Tetragonal MnInGe from first principles

This crystal was built from MnAlGe (I4mm; itself a constructed crystal) by replacing Al by In.

Method
r2SCAN: meta-GGA DFT (VASP), gave the structure
PBEsol: plane-wave DFT (ABINIT), relaxed for itself
PBEsol+SOC: plane-wave DFT (VASP), at the r2SCAN geometry
SCAN+rVV10: meta-GGA DFT (VASP), relaxed for itself

Computing times, on virtual CPUs of a shared Intel Xeon server
Method | k-points | One run
r2SCAN (VASP) | 13×13×13 | not given
r2SCAN (GPAW) | 13×13×13 | 4.8 min on 8 CPUs
PBEsol (ABINIT) | 13×13×13 | not given
PBEsol+SOC (VASP) | 13×13×13 | not given
SCAN+rVV10 (VASP) | 13×13×13 | not given
PBEsol+DMFT (w2dynamics) | 16×16×16 | not given
One run is the wall time to compute the 3-atom cell from scratch, at fixed geometry with those k-points, plus any analysis of its bands, orbitals and charges, which differs between methods. DMFT's k-points and times are for primitive cells, which can have fewer atoms, and one run covers its bands and all the iterations of its loop.

r2SCAN tends to overstate a metal's moments. The formation energy's elemental references include antiferromagnetic fcc Mn. The Fermi velocity is from interpolated bands, which at times puts it 10 to 20% too low. SCAN+rVV10 is the meta-GGA SCAN with nonlocal correlation for dispersion forces. The density of states is a broadened average over interpolated bands, and can be 20% or more from the value at the Fermi level itself. The spins were started parallel, and another order may lie lower.

Structure
data_MnInGe
_symmetry_space_group_name_H-M 'I4mm'
_symmetry_Int_Tables_number 107
_cell_length_a 3.371
_cell_length_b 3.371
_cell_length_c 10
_cell_angle_alpha 90
_cell_angle_beta 90
_cell_angle_gamma 90
loop_
_atom_site_label
_atom_site_fract_x
_atom_site_fract_y
_atom_site_fract_z
In1 0 0 0.6662
Mn1 0 0 0.9739
Ge1 0 0 0.3741

Properties
Property | Method and value
Formation energy (eV/atom) | r2SCAN gives 0.149, PBEsol gives 0.153, SCAN+rVV10 gives 0.126
Spin moment per atom (μB) | r2SCAN gives 1.08, PBEsol gives 0.55, PBEsol+SOC gives 0.90, SCAN+rVV10 gives 1.06
Volume per atom (Å³) | r2SCAN gives 18.94, PBEsol gives 16.39, SCAN+rVV10 gives 18.07
Density of states at E_F (states/eV per atom) | r2SCAN gives 0.59, PBEsol gives 0.56, PBEsol+SOC gives 0.81, SCAN+rVV10 gives 0.62
Mean Fermi velocity (10⁵ m/s) | r2SCAN gives 6.5, PBEsol gives 3.5, SCAN+rVV10 gives 6.1

It has no band gap in r2SCAN. The machine-learned potential SevenNet-0 has no result, as it relaxes the crystal to another structure. Dynamical mean-field theory (PBEsol+DMFT in w2dynamics; U = 6 eV and J = 0.76 eV on Mn d) describes the paramagnet at 600 K. Such results depend on U and J. The paramagnet is a bad metal, in which d electrons of Mn scatter too strongly to form quasiparticles, so it has no mass enhancement. It has unscreened d moments of up to 2.9 μB.

Stability
In r2SCAN it is unstable against its elements.